Relaxed structures from a DFT study of In on Si's site at the Lomer edge dislocation in Si (Fd-3m)

They can include metastable forms and reference structures, such as a clean host or a free molecule. Learned potentials proposed many of the starting structures, and made any amorphous part.

The defect in the dipole's cell (InSi559, charge -1), relaxed in r2SCAN:
560
Lattice="19.118 -19.3038 -1.9265 19.1181 19.3038 1.9234 0 0 15.3992" pbc="T T T"
Si 19.192 -17.248 -0.003
Si 21.211 -15.867 -0.003
Si 17.382 -15.842 -0.004
Si 15.889 -11.682 -0.004
Si 19.627 -11.74 -0.002
Si 23.467 -11.734 -0.003
Si 12.151 -11.52 0.017
Si 25.447 -10.371 -0.002
Si 10.194 -10.288 0.004
Si 14.068 -10.265 0.015
Si 17.78 -10.321 -0.002
Si 21.549 -10.347 -0.002
Si 8.272 -6.471 -0.001
Si 12.115 -6.47 -0.002
Si 15.827 -6.306 -0.003
Si 19.53 -6.194 -0.003
Si 23.396 -6.168 -0.003
Si 27.35 -6.038 -0.003
Si 31.274 -6.038 -0.003
Si 10.193 -5.237 -0.001
Si 6.489 -5.021 -0.001
Si 13.898 -5.021 -0.001
Si 17.579 -4.812 -0.003
Si 21.395 -4.806 -0.003
Si 25.287 -4.742 -0.003
Si 33.337 -4.742 -0.003
Si 29.312 -4.576 -0.004
Si 9.002 -1.243 -0.002
Si 11.384 -1.243 -0.002
Si 5.409 -0.763 -0.001
Si 14.977 -0.763 -0.002
Si 1.536 -0.705 -0.001
Si 18.852 -0.706 -0.002
Si 22.729 -0.66 -0.003
Si 35.895 -0.66 -0.004
Si 26.666 -0.566 0.02
Si 31.96 -0.565 0.018
Si 18.844 -18.592 1.923
Si 17.573 -14.487 1.922
Si 21.391 -14.497 1.922
Si 19.526 -13.109 1.922
Si 23.392 -13.137 1.922
Si 15.821 -12.992 1.923
Si 10.194 -9.005 1.925
Si 14.062 -8.987 1.935
Si 17.782 -8.983 1.923
Si 21.55 -8.956 1.922
Si 25.448 -8.936 1.922
Si 29.312 -8.929 1.922
Si 8.26 -7.741 1.927
Si 12.127 -7.74 1.926
Si 15.904 -7.606 1.93
Si 19.627 -7.562 1.922
Si 23.468 -7.571 1.922
Si 27.375 -7.486 1.922
Si 10.193 -3.989 1.923
Si 6.582 -3.718 1.923
Si 13.805 -3.718 1.923
Si 17.392 -3.453 1.92
Si 21.218 -3.435 1.922
Si 25.157 -3.356 1.93
Si 33.467 -3.357 1.93
Si 29.313 -3.126 1.928
Si 8.504 -2.475 1.923
Si 11.882 -2.475 1.923
Si 4.984 -2.096 1.924
Si 15.402 -2.095 1.923
Si 19.201 -2.049 1.921
Si 23.058 -2.019 1.921
Si 35.566 -2.019 1.921
Si 27.053 -1.923 1.932
Si 31.572 -1.922 1.932
Si 7.937 1.895 1.924
Si 12.45 1.895 1.924
Si 3.934 2.022 1.924
Si 16.453 2.022 1.923
Si 20.314 2.056 1.922
Si 24.111 2.098 1.919
Si 34.513 2.099 1.918
Si 27.628 2.48 1.919
Si 30.997 2.48 1.92
Si 10.193 3.109 1.924
Si 6.041 3.342 1.924
Si 14.345 3.342 1.924
Si 18.295 3.437 1.923
Si 22.124 3.461 1.922
Si 25.707 3.723 1.923
Si 32.918 3.724 1.922
Si 8.257 7.482 1.924
Si 12.131 7.482 1.924
Si 16.038 7.569 1.924
Si 19.879 7.564 1.924
Si 23.616 7.622 1.92
Si 27.354 7.785 1.942
Si 10.194 8.925 1.924
Si 14.058 8.932 1.924
Si 17.956 8.956 1.925
Si 21.726 8.982 1.922
Si 25.436 9.039 1.94
Si 23.678 12.998 1.921
Si 16.11 13.135 1.923
Si 19.974 13.109 1.923
Si 18.11 14.498 1.923
Si 21.926 14.491 1.922
Si 29.313 4 1.974
Si 19.192 -17.248 3.848
Si 21.211 -15.867 3.848
Si 17.383 -15.842 3.848
Si 15.892 -11.678 3.848
Si 19.624 -11.742 3.847
Si 23.466 -11.735 3.847
Si 12.13 -11.549 3.848
Si 25.447 -10.372 3.847
Si 10.194 -10.288 3.849
Si 14.053 -10.285 3.848
Si 17.781 -10.318 3.848
Si 21.547 -10.349 3.846
Si 8.272 -6.464 3.849
Si 12.115 -6.464 3.849
Si 15.836 -6.291 3.849
Si 19.531 -6.193 3.848
Si 27.349 -6.041 3.849
Si 31.276 -6.042 3.85
Si 10.193 -5.232 3.849
Si 6.488 -5.017 3.849
Si 13.899 -5.017 3.849
Si 17.586 -4.802 3.848
Si 21.395 -4.807 3.848
Si 9.002 -1.243 3.849
Si 11.384 -1.243 3.849
Si 5.408 -0.764 3.849
Si 14.978 -0.763 3.848
Si 1.535 -0.708 3.849
Si 18.852 -0.708 3.848
Si 22.726 -0.667 3.848
Si 35.898 -0.667 3.846
Si 26.668 -0.552 3.845
Si 31.957 -0.551 3.845
Si 7.543 0.545 3.849
Si 12.842 0.545 3.849
Si 3.6 0.669 3.849
Si 16.787 0.669 3.848
Si 20.662 0.712 3.847
Si 24.535 0.765 3.846
Si 34.09 0.766 3.845
Si 28.12 1.242 3.843
Si 30.504 1.242 3.844
Si 10.193 4.571 3.849
Si 6.167 4.74 3.849
Si 14.22 4.739 3.849
Si 18.115 4.807 3.848
Si 21.933 4.816 3.847
Si 25.613 5.024 3.847
Si 33.012 5.025 3.847
Si 8.23 6.033 3.849
Si 12.156 6.033 3.849
Si 16.112 6.165 3.848
Si 19.98 6.194 3.848
Si 23.684 6.312 3.847
Si 27.39 6.481 3.849
Si 31.234 6.482 3.848
Si 17.955 10.346 3.849
Si 21.723 10.321 3.847
Si 14.058 10.367 3.849
Si 16.038 11.732 3.849
Si 19.878 11.741 3.848
Si 12.131 11.818 3.849
Si 22.113 15.85 3.846
Si 18.288 15.869 3.848
Si 20.304 17.255 3.846
Si 23.393 -6.174 3.851
Si 25.282 -4.75 3.852
Si 33.341 -4.751 3.852
Si 29.312 -4.581 3.851
Si 29.312 5.245 3.875
Si 25.442 10.317 3.86
Si 23.601 11.698 3.854
Si 18.843 -18.591 5.775
Si 17.573 -14.486 5.774
Si 21.391 -14.497 5.773
Si 19.526 -13.108 5.773
Si 23.392 -13.137 5.772
Si 15.821 -12.992 5.774
Si 10.194 -9.005 5.772
Si 14.062 -8.987 5.762
Si 17.782 -8.983 5.774
Si 21.547 -8.96 5.772
Si 25.447 -8.939 5.772
Si 29.312 -8.931 5.772
Si 8.26 -7.741 5.772
Si 12.126 -7.741 5.771
Si 15.904 -7.606 5.767
Si 19.626 -7.562 5.773
Si 23.464 -7.579 5.772
Si 27.373 -7.49 5.772
Si 10.193 -3.989 5.775
Si 6.582 -3.718 5.775
Si 13.806 -3.718 5.775
Si 17.392 -3.453 5.775
Si 21.217 -3.436 5.773
Si 25.162 -3.346 5.772
Si 33.462 -3.347 5.773
Si 29.312 -3.115 5.772
Si 8.504 -2.475 5.774
Si 11.882 -2.475 5.775
Si 4.984 -2.096 5.775
Si 15.402 -2.095 5.774
Si 19.201 -2.049 5.775
Si 23.057 -2.021 5.773
Si 35.566 -2.021 5.772
Si 27.056 -1.897 5.772
Si 31.568 -1.897 5.772
Si 7.937 1.895 5.774
Si 12.45 1.895 5.774
Si 3.934 2.022 5.774
Si 16.454 2.022 5.774
Si 20.313 2.055 5.773
Si 24.111 2.097 5.773
Si 34.514 2.099 5.771
Si 27.626 2.474 5.771
Si 30.999 2.473 5.773
Si 10.193 3.11 5.774
Si 6.041 3.342 5.774
Si 14.345 3.342 5.774
Si 18.295 3.437 5.774
Si 22.123 3.461 5.773
Si 25.706 3.723 5.773
Si 32.918 3.723 5.772
Si 29.312 3.993 5.772
Si 8.256 7.481 5.773
Si 12.131 7.481 5.773
Si 16.039 7.568 5.773
Si 19.882 7.562 5.773
Si 23.614 7.625 5.772
Si 27.376 7.754 5.772
Si 10.194 8.924 5.773
Si 14.059 8.931 5.773
Si 17.958 8.953 5.773
Si 21.725 8.986 5.773
Si 25.453 9.018 5.773
Si 23.669 13.013 5.773
Si 16.113 13.129 5.777
Si 19.974 13.11 5.773
Si 18.11 14.497 5.773
Si 21.918 14.501 5.773
Si 19.192 -17.247 7.699
Si 21.211 -15.867 7.698
Si 17.382 -15.841 7.7
Si 15.889 -11.682 7.701
Si 19.626 -11.741 7.698
Si 23.467 -11.735 7.697
Si 12.151 -11.52 7.679
Si 25.447 -10.372 7.698
Si 10.193 -10.288 7.694
Si 14.068 -10.264 7.682
Si 17.78 -10.321 7.699
Si 21.548 -10.348 7.698
Si 8.272 -6.471 7.699
Si 12.115 -6.47 7.699
Si 15.827 -6.306 7.7
Si 19.529 -6.194 7.698
Si 23.392 -6.175 7.694
Si 27.348 -6.041 7.695
Si 31.276 -6.042 7.695
Si 10.193 -5.237 7.699
Si 6.49 -5.021 7.699
Si 13.897 -5.021 7.699
Si 17.578 -4.813 7.699
Si 21.394 -4.807 7.698
Si 25.281 -4.751 7.692
Si 33.342 -4.751 7.692
Si 29.312 -4.581 7.694
Si 9.002 -1.242 7.699
Si 11.384 -1.242 7.7
Si 5.408 -0.763 7.7
Si 14.978 -0.763 7.699
Si 1.534 -0.706 7.701
Si 18.853 -0.706 7.7
Si 22.726 -0.667 7.698
Si 35.898 -0.666 7.697
Si 26.668 -0.552 7.7
Si 31.957 -0.551 7.699
Si 7.543 0.545 7.699
Si 12.843 0.546 7.699
Si 3.6 0.669 7.7
Si 16.787 0.669 7.699
Si 20.662 0.713 7.699
Si 24.535 0.765 7.7
Si 34.09 0.766 7.698
Si 28.12 1.242 7.7
Si 30.504 1.242 7.701
Si 10.193 4.571 7.699
Si 6.167 4.74 7.699
Si 14.22 4.739 7.699
Si 18.115 4.807 7.699
Si 21.933 4.817 7.699
Si 25.612 5.025 7.697
Si 33.012 5.025 7.697
Si 29.312 5.245 7.669
Si 8.23 6.034 7.699
Si 12.156 6.033 7.699
Si 16.112 6.166 7.699
Si 19.98 6.195 7.698
Si 23.684 6.312 7.698
Si 27.39 6.481 7.696
Si 31.234 6.482 7.696
Si 17.958 10.342 7.698
Si 21.724 10.321 7.698
Si 25.443 10.317 7.686
Si 14.059 10.364 7.699
Si 16.042 11.725 7.698
Si 19.878 11.741 7.698
Si 23.602 11.698 7.691
Si 12.133 11.813 7.699
Si 22.112 15.85 7.701
Si 18.289 15.868 7.699
Si 20.304 17.255 7.7
Si 18.846 -18.591 9.625
Si 17.574 -14.484 9.624
Si 21.391 -14.496 9.623
Si 19.526 -13.107 9.621
Si 23.392 -13.137 9.622
Si 15.811 -13.001 9.626
Si 10.194 -9.013 9.623
Si 14.05 -9.008 9.625
Si 17.78 -8.985 9.624
Si 21.549 -8.957 9.623
Si 25.448 -8.936 9.622
Si 29.312 -8.929 9.622
Si 8.262 -7.747 9.623
Si 12.125 -7.747 9.623
Si 15.893 -7.62 9.625
Si 19.625 -7.563 9.623
Si 23.467 -7.572 9.622
Si 27.374 -7.486 9.622
Si 10.193 -3.992 9.624
Si 6.582 -3.72 9.624
Si 13.805 -3.72 9.624
Si 17.39 -3.456 9.623
Si 21.218 -3.435 9.623
Si 25.157 -3.357 9.614
Si 33.468 -3.357 9.614
Si 29.313 -3.126 9.616
Si 8.505 -2.477 9.623
Si 11.882 -2.477 9.624
Si 4.985 -2.098 9.625
Si 15.401 -2.097 9.623
Si 19.2 -2.051 9.624
Si 23.058 -2.019 9.624
Si 35.566 -2.02 9.623
Si 27.052 -1.923 9.612
Si 31.572 -1.922 9.612
Si 7.937 1.896 9.624
Si 12.45 1.895 9.624
Si 3.934 2.022 9.625
Si 16.453 2.023 9.624
Si 20.314 2.057 9.624
Si 24.111 2.098 9.627
Si 34.514 2.099 9.625
Si 27.628 2.48 9.624
Si 30.997 2.48 9.625
Si 10.193 3.11 9.624
Si 6.041 3.343 9.624
Si 14.345 3.342 9.624
Si 18.295 3.437 9.624
Si 22.124 3.462 9.625
Si 25.707 3.723 9.622
Si 32.917 3.724 9.622
Si 29.313 4.001 9.57
Si 8.257 7.481 9.624
Si 12.131 7.481 9.624
Si 16.039 7.568 9.624
Si 19.88 7.563 9.623
Si 23.616 7.622 9.625
Si 27.354 7.784 9.603
Si 10.194 8.924 9.624
Si 14.058 8.931 9.624
Si 17.957 8.954 9.624
Si 21.726 8.982 9.624
Si 25.436 9.039 9.606
Si 23.678 12.997 9.624
Si 16.114 13.128 9.62
Si 19.975 13.109 9.624
Si 18.111 14.497 9.624
Si 21.926 14.49 9.624
Si 29.311 5.335 11.394
Si 19.208 -17.247 11.547
Si 21.22 -15.868 11.547
Si 17.403 -15.842 11.547
Si 15.885 -11.684 11.548
Si 19.623 -11.741 11.548
Si 23.466 -11.734 11.547
Si 12.118 -11.565 11.548
Si 25.446 -10.371 11.547
Si 10.193 -10.292 11.549
Si 14.04 -10.298 11.548
Si 17.776 -10.322 11.548
Si 21.546 -10.348 11.547
Si 8.272 -6.473 11.549
Si 12.115 -6.472 11.548
Si 15.828 -6.305 11.548
Si 19.53 -6.194 11.548
Si 23.396 -6.168 11.548
Si 27.35 -6.038 11.547
Si 31.274 -6.038 11.547
Si 10.193 -5.238 11.549
Si 6.49 -5.022 11.549
Si 13.897 -5.022 11.548
Si 17.579 -4.812 11.548
Si 21.395 -4.806 11.548
Si 25.287 -4.742 11.547
Si 33.337 -4.742 11.548
Si 29.312 -4.576 11.548
Si 9.002 -1.243 11.548
Si 11.384 -1.244 11.549
Si 5.409 -0.764 11.549
Si 14.977 -0.763 11.548
Si 1.536 -0.707 11.549
Si 18.851 -0.707 11.548
Si 22.729 -0.659 11.549
Si 35.895 -0.66 11.547
Si 26.666 -0.566 11.525
Si 31.96 -0.565 11.525
Si 7.544 0.545 11.549
Si 12.841 0.545 11.549
Si 3.602 0.669 11.55
Si 16.785 0.669 11.548
Si 20.66 0.713 11.549
Si 28.119 1.213 11.53
Si 30.507 1.214 11.532
Si 10.193 4.571 11.549
Si 6.168 4.74 11.549
Si 14.219 4.74 11.549
Si 18.115 4.808 11.549
Si 21.931 4.819 11.55
Si 32.995 5.021 11.55
Si 8.23 6.034 11.549
Si 12.156 6.033 11.549
Si 16.112 6.166 11.549
Si 19.98 6.196 11.547
Si 27.38 6.51 11.513
Si 31.243 6.509 11.513
Si 17.957 10.345 11.549
Si 21.725 10.319 11.548
Si 25.455 10.296 11.549
Si 14.058 10.367 11.549
Si 16.039 11.731 11.549
Si 19.88 11.74 11.549
Si 23.613 11.684 11.549
Si 12.131 11.818 11.549
Si 22.114 15.847 11.548
Si 18.288 15.869 11.549
Si 20.305 17.253 11.548
Si 24.543 0.769 11.554
Si 34.083 0.77 11.552
Si 25.629 5.021 11.55
Si 23.694 6.302 11.55
Si 18.845 -18.59 13.47
Si 17.575 -14.485 13.471
Si 21.391 -14.496 13.472
Si 19.526 -13.107 13.474
Si 23.393 -13.137 13.472
Si 15.811 -13.001 13.47
Si 10.194 -9.013 13.475
Si 14.051 -9.007 13.472
Si 17.78 -8.984 13.472
Si 21.549 -8.957 13.472
Si 25.448 -8.936 13.472
Si 29.312 -8.929 13.472
Si 8.262 -7.747 13.474
Si 12.125 -7.747 13.474
Si 15.893 -7.62 13.471
Si 19.625 -7.563 13.472
Si 23.467 -7.572 13.472
Si 27.374 -7.486 13.472
Si 10.193 -3.992 13.473
Si 6.582 -3.72 13.473
Si 13.805 -3.72 13.473
Si 17.391 -3.456 13.472
Si 21.219 -3.433 13.472
Si 25.167 -3.34 13.472
Si 33.458 -3.341 13.472
Si 29.313 -3.11 13.472
Si 8.505 -2.477 13.473
Si 11.882 -2.477 13.473
Si 4.985 -2.097 13.474
Si 15.402 -2.096 13.472
Si 19.2 -2.05 13.472
Si 23.059 -2.017 13.472
Si 35.565 -2.017 13.471
Si 27.06 -1.889 13.472
Si 31.565 -1.89 13.472
Si 7.939 1.896 13.473
Si 12.447 1.896 13.473
Si 3.941 2.022 13.474
Si 16.446 2.022 13.473
Si 20.296 2.057 13.472
Si 24.101 2.119 13.473
Si 34.524 2.117 13.471
Si 27.521 2.307 13.471
Si 31.095 2.317 13.472
Si 10.193 3.108 13.473
Si 6.045 3.342 13.473
Si 14.341 3.341 13.473
Si 18.285 3.436 13.473
Si 22.101 3.462 13.473
Si 25.726 3.708 13.472
Si 32.899 3.708 13.472
In 29.304 4.039 13.472
Si 8.256 7.482 13.473
Si 12.131 7.482 13.473
Si 16.039 7.569 13.474
Si 19.883 7.562 13.473
Si 23.62 7.62 13.473
Si 27.388 7.738 13.472
Si 10.194 8.925 13.474
Si 14.059 8.932 13.473
Si 17.959 8.954 13.474
Si 21.73 8.982 13.473
Si 25.465 9.005 13.473
Si 23.677 12.999 13.472
Si 16.11 13.135 13.474
Si 19.974 13.109 13.473
Si 18.11 14.498 13.474
Si 21.925 14.491 13.473
Si 7.544 0.545 15.398
Si 12.842 0.546 15.397
Si 3.602 0.669 15.398
Si 16.785 0.669 15.397
Si 20.66 0.714 15.395
Si 24.543 0.769 15.391
Si 34.083 0.77 15.39
Si 28.12 1.213 15.412
Si 30.507 1.214 15.412
Si 10.193 4.571 15.398
Si 6.168 4.74 15.398
Si 14.219 4.74 15.398
Si 18.115 4.808 15.398
Si 21.93 4.819 15.397
Si 25.629 5.021 15.394
Si 32.995 5.021 15.394
Si 8.231 6.034 15.398
Si 12.156 6.034 15.399
Si 16.112 6.166 15.398
Si 19.98 6.196 15.4
Si 23.694 6.302 15.394
Si 27.38 6.51 15.432
Si 31.243 6.509 15.43
Si 17.957 10.345 15.398
Si 21.725 10.319 15.397
Si 25.455 10.296 15.396
Si 14.058 10.367 15.398
Si 16.039 11.731 15.398
Si 19.88 11.741 15.398
Si 23.613 11.684 15.395
Si 12.131 11.818 15.398
Si 22.114 15.847 15.397
Si 18.287 15.871 15.398
Si 20.305 17.254 15.397
Si 29.311 5.336 15.55
